Relaxed structures: Fm-3m KCl(100) on P-62m CaAgAs(10-10)

5 cells of KCl(100) on 3 of CaAgAs(10-10), with [011] along [0001]; the film is strained by −2.4% and −3.4% in the plane and +0.7% along its normal. The learned potential PET-MAD placed the film on the substrate, for up to three pairs of terminations. DFT then relaxed up to 6 Å on each side of the interface, with the rest of the substrate held and the rest of the film rigid, and the same atoms of each slab alone.

The interface (36 Ag, 36 As, 36 Ca, 30 Cl and 30 K atoms), relaxed in r2SCAN+rVV10:
168
Lattice="4.2642 0 0 0 21.5411 0 0 0 56" pbc="T T F"
Ca 4.262 1.94 6.916
Ca 4.262 9.12 6.916
Ca 4.262 16.301 6.916
As 2.13 0.12 7.306
As 2.13 7.3 7.306
As 2.13 14.481 7.306
Ag 2.128 4.766 8.045
Ag 2.128 11.946 8.045
Ag 2.128 19.126 8.045
As 4.262 3.612 9.335
Ca 4.262 6.623 9.339
As 4.262 10.793 9.335
Ca 4.262 13.804 9.339
As 4.262 17.973 9.335
Ca 4.262 20.984 9.339
Ag 2.131 1.835 9.412
Ag 2.131 9.016 9.412
Ag 2.131 16.196 9.412
Ag 2.132 4.492 10.955
Ag 2.132 11.672 10.955
Ag 2.132 18.852 10.955
As 2.131 0.01 11.475
As 2.131 7.19 11.475
As 2.131 14.371 11.475
Ca 0 2.104 11.943
Ca 0 9.285 11.943
Ca 0 16.465 11.943
Ca 0 5.695 13.014
Ca 0 12.875 13.014
Ca 0 20.055 13.014
As 2.132 3.59 13.515
As 2.132 10.771 13.515
As 2.132 17.951 13.515
Ag 2.132 0.896 14.036
Ag 2.132 8.076 14.036
Ag 2.132 15.257 14.036
As 0 0 15.588
Ca 0 2.971 15.588
Ag 2.132 5.388 15.588
As 0 7.18 15.588
Ca 0 10.152 15.588
Ag 2.132 12.569 15.588
As 0 14.361 15.588
Ca 0 17.332 15.588
Ag 2.132 19.749 15.588
Ag 2.132 0.896 17.139
Ag 2.132 8.076 17.139
Ag 2.132 15.257 17.139
As 2.132 3.59 17.66
As 2.132 10.771 17.66
As 2.132 17.951 17.66
Ca 0 5.695 18.161
Ca 0 12.875 18.161
Ca 0 20.055 18.161
Ca 0 2.104 19.233
Ca 0 9.285 19.233
Ca 0 16.465 19.233
As 2.132 0 19.733
As 2.132 7.18 19.733
As 2.132 14.361 19.733
Ag 2.132 4.486 20.254
Ag 2.132 11.667 20.254
Ag 2.132 18.847 20.254
Ag 2.132 1.798 21.806
As 0 3.59 21.806
Ca 0 6.562 21.806
Ag 2.132 8.979 21.806
As 0 10.771 21.806
Ca 0 13.742 21.806
Ag 2.132 16.159 21.806
As 0 17.951 21.806
Ca 0 20.922 21.806
Ag 2.132 4.486 23.358
Ag 2.132 11.667 23.358
Ag 2.132 18.847 23.358
As 2.132 0 23.879
As 2.132 7.18 23.879
As 2.132 14.361 23.879
Ca 0 2.104 24.379
Ca 0 9.285 24.379
Ca 0 16.465 24.379
Ca 0.001 5.693 25.466
Ca 0.001 12.861 25.457
Ca 0.001 20.042 25.454
As 2.133 3.585 25.913
As 2.133 10.764 25.939
As 2.133 17.953 25.934
Ag 2.133 0.862 26.421
Ag 2.133 15.255 26.419
Ag 2.133 8.053 26.461
Ca 0.002 2.961 28.01
Ag 2.134 5.405 27.976
Ag 2.135 12.592 27.998
As 0.002 14.394 28.045
Ag 2.135 19.764 28.024
As 0.002 7.177 28.126
Ca 0.003 10.189 28.09
Ca 0.003 17.408 28.074
As 0.002 21.507 28.066
Ag 2.135 1.083 29.328
Ag 2.135 15.523 29.315
Ag 2.135 8.335 29.401
As 2.135 3.63 29.991
As 2.136 10.898 30.104
As 2.137 18.07 30.113
Ca 0.004 5.402 30.524
Ca 0.004 12.769 30.489
Ca 0.005 19.913 30.599
Cl 0.012 0.378 32.723
K 2.145 16.086 32.85
K 2.146 2.744 33.028
Cl 0.012 13.739 33.069
Cl 0.012 5.179 33.29
K 2.144 7.405 33.428
K 2.144 11.44 33.46
Cl 0.012 18.072 33.625
Cl 0.013 9.393 33.701
K 2.144 20.043 33.703
Cl 2.154 2.875 36.304
K 0.022 13.728 36.437
K 0.022 5.071 36.477
Cl 2.154 15.839 36.483
K 0.022 0.771 36.567
Cl 2.154 7.197 36.572
Cl 2.155 11.58 36.578
K 0.022 17.945 36.63
K 0.022 9.397 36.666
Cl 2.155 20.193 36.666
Cl 0.023 0.768 39.696
K 2.155 2.922 39.696
Cl 0.023 5.077 39.696
K 2.155 7.231 39.696
Cl 0.023 9.385 39.696
K 2.155 11.539 39.696
Cl 0.023 13.693 39.696
K 2.155 15.847 39.696
Cl 0.023 18.001 39.696
K 2.155 20.155 39.696
K 0.023 0.768 42.84
Cl 2.155 2.922 42.84
K 0.023 5.077 42.84
Cl 2.155 7.231 42.84
K 0.023 9.385 42.84
Cl 2.155 11.539 42.84
K 0.023 13.693 42.84
Cl 2.155 15.847 42.84
K 0.023 18.001 42.84
Cl 2.155 20.155 42.84
Cl 0.028 0.773 45.981
K 2.162 2.927 45.981
Cl 0.028 5.081 45.981
K 2.162 7.235 45.981
Cl 0.028 9.389 45.981
K 2.162 11.543 45.981
Cl 0.028 13.697 45.981
K 2.162 15.852 45.981
Cl 0.028 18.005 45.981
K 2.162 20.16 45.981
K 0.023 0.771 49.096
Cl 2.154 2.925 49.12
K 0.023 5.079 49.096
Cl 2.154 7.234 49.12
K 0.023 9.387 49.096
Cl 2.154 11.542 49.12
K 0.023 13.696 49.096
Cl 2.154 15.85 49.12
K 0.023 18.004 49.096
Cl 2.154 20.158 49.12

The strained slab of Fm-3m KCl(100) alone (30 Cl and 30 K atoms), relaxed in r2SCAN+rVV10:
60
Lattice="4.2642 0 0 0 21.5411 0 0 0 28.8" pbc="T T F"
Cl 0.027 0.768 6.557
K 2.162 2.922 6.578
Cl 0.029 5.078 6.55
K 2.162 7.234 6.575
Cl 0.028 9.387 6.554
K 2.16 11.541 6.576
Cl 0.029 13.693 6.55
K 2.16 15.848 6.575
Cl 0.028 18.001 6.55
K 2.163 20.157 6.572
K 0.032 0.768 9.693
Cl 2.164 2.924 9.691
K 0.033 5.079 9.684
Cl 2.163 7.234 9.69
K 0.032 9.386 9.687
Cl 2.163 11.541 9.689
K 0.032 13.694 9.685
Cl 2.165 15.849 9.689
K 0.033 18.002 9.686
Cl 2.163 20.155 9.689
Cl 0.029 0.767 12.827
K 2.161 2.921 12.827
Cl 0.029 5.076 12.827
K 2.161 7.23 12.827
Cl 0.029 9.384 12.827
K 2.161 11.538 12.827
Cl 0.029 13.692 12.827
K 2.161 15.846 12.827
Cl 0.029 18 12.827
K 2.161 20.154 12.827
K 0.029 0.767 15.97
Cl 2.161 2.921 15.97
K 0.029 5.076 15.97
Cl 2.161 7.23 15.97
K 0.029 9.384 15.97
Cl 2.161 11.538 15.97
K 0.029 13.692 15.97
Cl 2.161 15.846 15.97
K 0.029 18 15.97
Cl 2.161 20.154 15.97
Cl 0.033 0.772 19.111
K 2.167 2.926 19.111
Cl 0.033 5.08 19.111
K 2.167 7.234 19.111
Cl 0.033 9.388 19.111
K 2.167 11.543 19.111
Cl 0.033 13.696 19.111
K 2.167 15.851 19.111
Cl 0.033 18.004 19.111
K 2.167 20.159 19.111
K 0.029 0.77 22.227
K 0.029 5.078 22.227
K 0.029 9.386 22.227
K 0.029 13.695 22.227
K 0.029 18.003 22.227
Cl 2.16 2.924 22.25
Cl 2.16 7.233 22.25
Cl 2.16 11.541 22.25
Cl 2.16 15.849 22.25
Cl 2.16 20.157 22.25

The interface (36 Ag, 36 As, 36 Ca, 30 Cl and 30 K atoms), relaxed in r2SCAN+rVV10:
168
Lattice="4.2642 0 0 0 21.5411 0 0 0 56" pbc="T T F"
As 0.001 0.005 7.093
As 0.001 7.186 7.093
As 0.001 14.366 7.093
Ca 4.263 2.899 7.181
Ca 4.263 10.079 7.181
Ca 4.263 17.259 7.181
Ag 2.132 5.588 7.349
Ag 2.132 12.768 7.349
Ag 2.132 19.948 7.349
Ag 2.127 0.902 8.642
Ag 2.127 8.082 8.642
Ag 2.127 15.263 8.642
As 2.132 3.571 9.095
As 2.132 10.751 9.095
As 2.132 17.932 9.095
Ca 4.263 5.732 9.694
Ca 4.263 12.912 9.694
Ca 4.263 20.093 9.694
Ca 4.263 2.072 10.738
Ca 4.263 9.253 10.738
Ca 4.263 16.433 10.738
As 2.131 7.178 11.259
As 2.131 14.358 11.259
As 2.131 21.539 11.259
Ag 2.132 4.486 11.747
Ag 2.132 11.667 11.747
Ag 2.132 18.847 11.747
Ag 2.132 1.798 13.298
As 0 3.59 13.298
Ca 0 6.562 13.298
Ag 2.132 8.979 13.298
As 0 10.771 13.298
Ca 0 13.742 13.298
Ag 2.132 16.159 13.298
As 0 17.951 13.298
Ca 0 20.922 13.298
Ag 2.132 4.486 14.85
Ag 2.132 11.667 14.85
Ag 2.132 18.847 14.85
As 2.132 0 15.371
As 2.132 7.18 15.371
As 2.132 14.361 15.371
Ca 0 2.104 15.872
Ca 0 9.285 15.872
Ca 0 16.465 15.872
Ca 0 5.695 16.944
Ca 0 12.875 16.944
Ca 0 20.055 16.944
As 2.132 3.59 17.444
As 2.132 10.771 17.444
As 2.132 17.951 17.444
Ag 2.132 0.896 17.965
Ag 2.132 8.076 17.965
Ag 2.132 15.257 17.965
As 0 0 19.517
Ca 0 2.971 19.517
Ag 2.132 5.388 19.517
As 0 7.18 19.517
Ca 0 10.152 19.517
Ag 2.132 12.569 19.517
As 0 14.361 19.517
Ca 0 17.332 19.517
Ag 2.132 19.749 19.517
Ag 2.132 0.896 21.069
Ag 2.132 8.076 21.069
Ag 2.132 15.257 21.069
As 2.132 3.59 21.59
As 2.132 10.771 21.59
As 2.132 17.951 21.59
Ca 0 5.695 22.09
Ca 0 12.875 22.09
Ca 0 20.055 22.09
Ca 0 2.104 23.162
Ca 0 9.285 23.162
Ca 0 16.465 23.162
As 2.132 0 23.663
As 2.132 7.18 23.663
As 2.132 14.361 23.663
Ag 2.132 4.486 24.183
Ag 2.132 11.667 24.183
Ag 2.132 18.847 24.183
Ag 2.132 1.808 25.707
As 0 3.607 25.667
Ag 2.132 8.976 25.711
As 0 10.792 25.676
Ag 2.132 16.18 25.715
As 0 17.974 25.686
Ca 0 6.553 25.77
Ca 0 13.76 25.751
Ca 0 20.929 25.75
Ag 2.132 4.517 27.247
Ag 2.132 11.709 27.241
Ag 2.132 18.874 27.301
As 2.132 7.141 27.838
As 2.132 14.351 27.8
As 2.131 21.526 27.799
Ca 4.264 2.243 28.241
Ca 0 9.451 28.242
Ca 0 16.661 28.269
Ca 4.263 20.083 29.523
Ca 0 12.895 29.565
Ca 0 5.617 29.693
As 2.132 3.685 29.751
As 2.132 10.928 29.8
As 2.132 18.115 29.907
Ag 2.131 1.129 30.126
Ag 2.132 8.412 30.058
Ag 2.132 15.563 30.053
Cl 4.261 0.408 31.919
Cl 4.263 13.982 32.189
K 2.144 3.219 32.846
Cl 0.007 5.447 32.915
K 2.135 11.707 32.95
K 2.128 19.992 32.97
K 2.128 16.098 33.152
K 2.138 7.609 33.254
Cl 0.004 9.667 33.467
Cl 4.26 18.078 33.583
Cl 2.132 3.102 36.08
K 0 5.312 36.188
K 4.263 0.97 36.348
Cl 2.13 11.824 36.286
Cl 2.13 16.021 36.348
Cl 2.13 20.422 36.285
Cl 2.131 7.427 36.38
K 4.263 9.637 36.411
K 4.262 13.913 36.352
K 4.262 18.218 36.467
Cl 4.263 0.991 39.473
K 2.131 3.145 39.473
Cl 4.263 5.299 39.473
K 2.131 7.453 39.473
Cl 4.263 9.607 39.473
K 2.131 11.761 39.473
Cl 4.263 13.915 39.473
K 2.131 16.07 39.473
Cl 4.263 18.224 39.473
K 2.131 20.378 39.473
K 4.263 0.991 42.617
Cl 2.131 3.145 42.617
K 4.263 5.299 42.617
Cl 2.131 7.453 42.617
K 4.263 9.607 42.617
Cl 2.131 11.761 42.617
K 4.263 13.915 42.617
Cl 2.131 16.07 42.617
K 4.263 18.224 42.617
Cl 2.131 20.378 42.617
Cl 0.004 0.995 45.758
K 2.138 3.149 45.758
Cl 0.004 5.303 45.758
K 2.138 7.458 45.758
Cl 0.004 9.611 45.758
K 2.138 11.766 45.758
Cl 0.004 13.92 45.758
K 2.138 16.074 45.758
Cl 0.004 18.228 45.758
K 2.138 20.382 45.758
K 4.263 0.993 48.873
Cl 2.13 3.148 48.896
K 4.263 5.302 48.873
Cl 2.13 7.456 48.896
K 4.263 9.61 48.873
Cl 2.13 11.764 48.896
K 4.263 13.918 48.873
Cl 2.13 16.072 48.896
K 4.263 18.226 48.873
Cl 2.13 20.381 48.896

The interface (36 Ag, 36 As, 36 Ca, 30 Cl and 30 K atoms), relaxed in r2SCAN+rVV10:
168
Lattice="4.2642 0 0 0 21.5411 0 0 0 56" pbc="T T F"
Ag 2.128 1.228 7.003
Ag 2.128 8.409 7.003
Ag 2.128 15.589 7.003
As 2.134 3.754 7.232
As 2.134 10.934 7.232
As 2.134 18.115 7.232
Ca 0.002 5.638 7.599
Ca 0.002 12.818 7.599
Ca 0.002 19.998 7.599
Ca 4.261 2.271 8.829
Ca 4.261 9.451 8.829
Ca 4.261 16.632 8.829
As 2.131 7.157 9.274
As 2.131 14.337 9.274
As 2.131 21.518 9.274
Ag 2.128 4.495 9.827
Ag 2.128 11.676 9.827
Ag 2.128 18.856 9.827
Ca 4.263 6.577 11.333
Ca 4.263 13.757 11.333
Ca 4.263 20.938 11.333
Ag 2.133 1.818 11.353
As 4.264 3.614 11.408
Ag 2.133 8.998 11.353
As 4.264 10.794 11.408
Ag 2.133 16.179 11.353
As 4.264 17.974 11.408
Ag 2.132 4.486 12.883
Ag 2.132 11.667 12.883
Ag 2.132 18.847 12.883
As 2.132 0 13.403
As 2.132 7.18 13.403
As 2.132 14.361 13.403
Ca 0 2.104 13.904
Ca 0 9.285 13.904
Ca 0 16.465 13.904
Ca 0 5.695 14.976
Ca 0 12.875 14.976
Ca 0 20.055 14.976
As 2.132 3.59 15.476
As 2.132 10.771 15.476
As 2.132 17.951 15.476
Ag 2.132 0.896 15.997
Ag 2.132 8.076 15.997
Ag 2.132 15.257 15.997
As 0 0 17.549
Ca 0 2.971 17.549
Ag 2.132 5.388 17.549
As 0 7.18 17.549
Ca 0 10.152 17.549
Ag 2.132 12.569 17.549
As 0 14.361 17.549
Ca 0 17.332 17.549
Ag 2.132 19.749 17.549
Ag 2.132 0.896 19.101
Ag 2.132 8.076 19.101
Ag 2.132 15.257 19.101
As 2.132 3.59 19.622
As 2.132 10.771 19.622
As 2.132 17.951 19.622
Ca 0 5.695 20.122
Ca 0 12.875 20.122
Ca 0 20.055 20.122
Ca 0 2.104 21.194
Ca 0 9.285 21.194
Ca 0 16.465 21.194
As 2.132 0 21.695
As 2.132 7.18 21.695
As 2.132 14.361 21.695
Ag 2.132 4.486 22.216
Ag 2.132 11.667 22.216
Ag 2.132 18.847 22.216
Ag 2.132 1.798 23.767
As 0 3.59 23.767
Ca 0 6.562 23.767
Ag 2.132 8.979 23.767
As 0 10.771 23.767
Ca 0 13.742 23.767
Ag 2.132 16.159 23.767
As 0 17.951 23.767
Ca 0 20.922 23.767
Ag 2.132 4.486 25.319
Ag 2.132 11.667 25.319
Ag 2.132 18.847 25.319
As 2.131 0.015 25.791
As 2.13 7.176 25.827
As 2.132 14.356 25.804
Ca 4.263 16.424 26.341
Ca 4.262 2.095 26.369
Ca 4.262 9.262 26.365
Ca 4.262 20.057 27.303
Ca 4.261 5.712 27.442
Ca 0 12.927 27.41
As 2.129 17.904 27.908
As 2.127 3.562 28.049
As 2.129 10.771 27.983
Ag 2.127 0.922 28.393
Ag 2.131 15.317 28.429
Ag 2.127 8.122 28.45
Ag 2.127 19.925 29.548
Ag 2.134 12.854 29.68
Ag 2.127 5.62 29.761
As 4.26 21.47 29.869
Ca 4.255 2.801 30.048
As 4.259 7.247 29.975
Ca 4.257 10.179 29.971
As 0.003 14.468 29.992
Ca 4.257 17.427 29.951
Cl 4.205 18.541 32.521
K 2.099 21.25 32.608
K 2.088 8.063 32.721
Cl 4.21 10.411 32.687
Cl 4.218 2.229 32.819
K 2.072 12.626 33.093
K 2.071 16.494 33.322
K 2.085 4.256 33.477
Cl 4.217 6.223 33.676
Cl 4.202 14.544 33.755
Cl 2.069 21.145 35.936
K 4.202 1.762 36.301
K 4.2 10.353 36.327
K 4.199 18.99 36.3
Cl 2.069 8.259 36.437
Cl 2.067 12.476 36.423
Cl 2.067 16.884 36.448
Cl 2.07 3.873 36.502
K 4.201 6.132 36.592
K 4.198 14.637 36.625
Cl 4.199 1.758 39.587
K 2.067 3.912 39.587
Cl 4.199 6.066 39.587
K 2.067 8.221 39.587
Cl 4.199 10.375 39.587
K 2.067 12.529 39.587
Cl 4.199 14.683 39.587
K 2.067 16.837 39.587
Cl 4.199 18.991 39.587
K 2.067 21.145 39.587
K 4.199 1.758 42.73
Cl 2.067 3.912 42.73
K 4.199 6.066 42.73
Cl 2.067 8.221 42.73
K 4.199 10.375 42.73
Cl 2.067 12.529 42.73
K 4.199 14.683 42.73
Cl 2.067 16.837 42.73
K 4.199 18.991 42.73
Cl 2.067 21.145 42.73
Cl 4.204 1.762 45.871
K 2.074 3.917 45.871
Cl 4.204 6.071 45.871
K 2.074 8.225 45.871
Cl 4.204 10.379 45.871
K 2.074 12.533 45.871
Cl 4.204 14.687 45.871
K 2.074 16.842 45.871
Cl 4.204 18.995 45.871
K 2.074 21.15 45.871
K 4.199 1.761 48.987
Cl 2.066 3.915 49.01
K 4.199 6.069 48.987
Cl 2.066 8.223 49.01
K 4.199 10.377 48.987
Cl 2.066 12.532 49.01
K 4.199 14.686 48.987
Cl 2.066 16.84 49.01
K 4.199 18.994 48.987
Cl 2.066 21.148 49.01
